Relaxed point defects in GaNa3As2 (Ibam)

Each is one defect in a periodic cell, named by the atoms that it adds and removes. Nearby atoms may have rearranged, and its site needn't be the most stable one. Unless it was free, the lattice is the bulk crystal's, which may come from another functional.

One Na vacancy (As48Ga24Na71, charge -1), relaxed in r2SCAN:
143
Lattice="10.3208 -6.7103 -9.4974 -10.3208 -6.7103 -9.4974 6.8806 13.4206 -6.3316" pbc="T T T"
Ga 6.897 -0.056 -23.768
Na 5.577 -2.507 -22.157
As 5.529 1.41 -22.201
Ga 3.413 -6.771 -20.558
Na 3.462 0.03 -20.612
Ga 6.913 0.036 -20.602
Na 8.2 -2.48 -19.053
Na 9.058 4.194 -19.122
As 2.02 -5.329 -18.997
Na 4.724 -4.245 -19
Na 1.323 -2.499 -19.014
As 5.49 -1.389 -19.03
As 1.409 1.384 -19.011
As 8.28 1.382 -18.965
Na 5.592 2.491 -18.988
Na 2.12 4.22 -19.009
Na 0.045 -6.844 -17.433
Ga 3.415 -6.768 -17.437
Ga 0.003 -0.016 -17.431
Na 3.446 -0.021 -17.439
Ga 6.881 -0.018 -17.417
Na 10.326 -0.026 -17.426
Na 1.321 -10.784 -16.253
Na 4.757 -9.177 -15.893
Na 2.111 -4.262 -15.896
As -1.398 1.375 -15.851
As 12.354 1.41 -15.883
Na 8.189 2.493 -15.867
Na 11.656 4.241 -15.852
Na -2.165 -9.207 -15.773
As -2.032 -5.347 -15.841
As 4.835 -5.313 -15.84
Na -1.32 -2.501 -15.841
Na 5.569 -2.497 -15.837
As 1.399 -1.409 -15.849
As 8.279 -1.399 -15.824
As 5.477 1.384 -15.837
Na 1.321 2.472 -15.85
Na -2.123 4.205 -15.847
Na 4.759 4.218 -15.833
As 2.049 5.297 -15.834
As 8.918 5.316 -15.821
As 15.789 5.27 -15.84
As 2.064 -8.052 -15.744
Na -3.454 -0.008 -14.259
Ga 0.002 -0.014 -14.265
Na 3.433 -0.013 -14.269
Ga 6.885 0.003 -14.251
Na 10.314 0.033 -14.279
Ga 3.435 6.714 -14.254
Na 6.862 6.723 -14.253
Na 13.794 6.707 -14.253
Ga -3.45 -6.698 -14.242
Na 0.002 -6.687 -14.223
Ga 3.464 -6.668 -14.222
Na 6.9 -6.655 -14.243
Na 0.014 6.655 -14.236
Ga 10.321 6.704 -14.243
As 12.374 -1.336 -12.755
As -2.048 -8.095 -12.662
As -4.848 -5.308 -12.658
Na -2.134 -4.215 -12.655
Na 4.746 -4.22 -12.674
Na 1.308 -2.485 -12.666
Na 8.166 -2.505 -12.702
As -1.407 -1.386 -12.677
As 5.467 -1.389 -12.675
As -5.486 1.383 -12.66
As 1.399 1.38 -12.683
As 8.291 1.368 -12.651
Na -1.322 2.464 -12.682
Na 5.583 2.487 -12.658
Na 2.122 4.214 -12.655
Na 9.028 4.2 -12.68
As -2.032 5.29 -12.654
As 4.832 5.312 -12.679
As 11.74 5.311 -12.67
As 2.035 8.11 -12.68
As 8.918 8.097 -12.665
As 4.872 -8.07 -12.644
As 2.038 -5.298 -12.625
As 8.978 -5.3 -12.643
Na -5.579 -2.464 -12.614
Na 12.439 2.448 -12.624
Na -6.875 -6.769 -11.089
Ga -3.45 -6.707 -11.078
Na -0.001 -6.707 -11.075
Ga 3.439 -6.712 -11.071
Na 6.914 -6.675 -11.072
Na 10.356 -0.119 -11.059
Na -3.44 0.017 -11.077
Ga 0 -0.001 -11.09
Na 3.425 -0.004 -11.091
Ga 6.863 -0.002 -11.082
Ga 3.431 6.714 -11.097
Na 6.875 6.693 -11.1
Ga 10.33 6.696 -11.095
Na -0.019 6.759 -11.094
As -8.888 -5.396 -9.498
As -2.066 -5.301 -9.503
As 4.847 -5.325 -9.481
Na -4.864 -4.232 -9.509
Na 2.129 -4.233 -9.533
Na 9.121 -4.159 -9.479
Na -1.345 -2.466 -9.491
Na 5.545 -2.5 -9.514
As -5.459 -1.371 -9.494
As 1.39 -1.406 -9.515
As 8.231 -1.396 -9.496
As -1.387 1.399 -9.513
As 5.466 1.395 -9.501
Na 8.232 2.437 -9.494
Na 1.319 2.494 -9.476
Na 4.736 4.222 -9.499
As 2.028 5.321 -9.532
As 8.925 5.3 -9.519
As 4.844 8.097 -9.522
Na 2.141 9.221 -9.476
Na 9.007 9.173 -9.535
Na 5.564 10.931 -9.516
Na -3.442 0.032 -7.918
Ga 0.002 -0.004 -7.929
Na 3.433 -0.023 -7.93
Ga 6.854 -0.008 -7.912
Ga 3.427 6.7 -7.94
Na 6.884 6.692 -7.941
As 1.407 1.383 -6.372
As 4.844 5.324 -6.366
Na -2.147 -4.198 -6.329
Na 4.746 -4.219 -6.345
Na 1.308 -2.483 -6.32
As -1.399 -1.365 -6.325
As 5.453 -1.38 -6.312
Na -1.289 2.491 -6.342
Na 5.582 2.496 -6.335
Na 4.753 9.177 -6.347
Na 2.153 4.19 -6.197
Ga 3.452 6.749 -4.784
Ga 0.035 0.031 -4.743
Na 3.41 0.054 -4.741
As 1.405 -1.422 -3.189
Na 1.312 2.642 -2.726
Ga 0.014 -0.05 -1.57
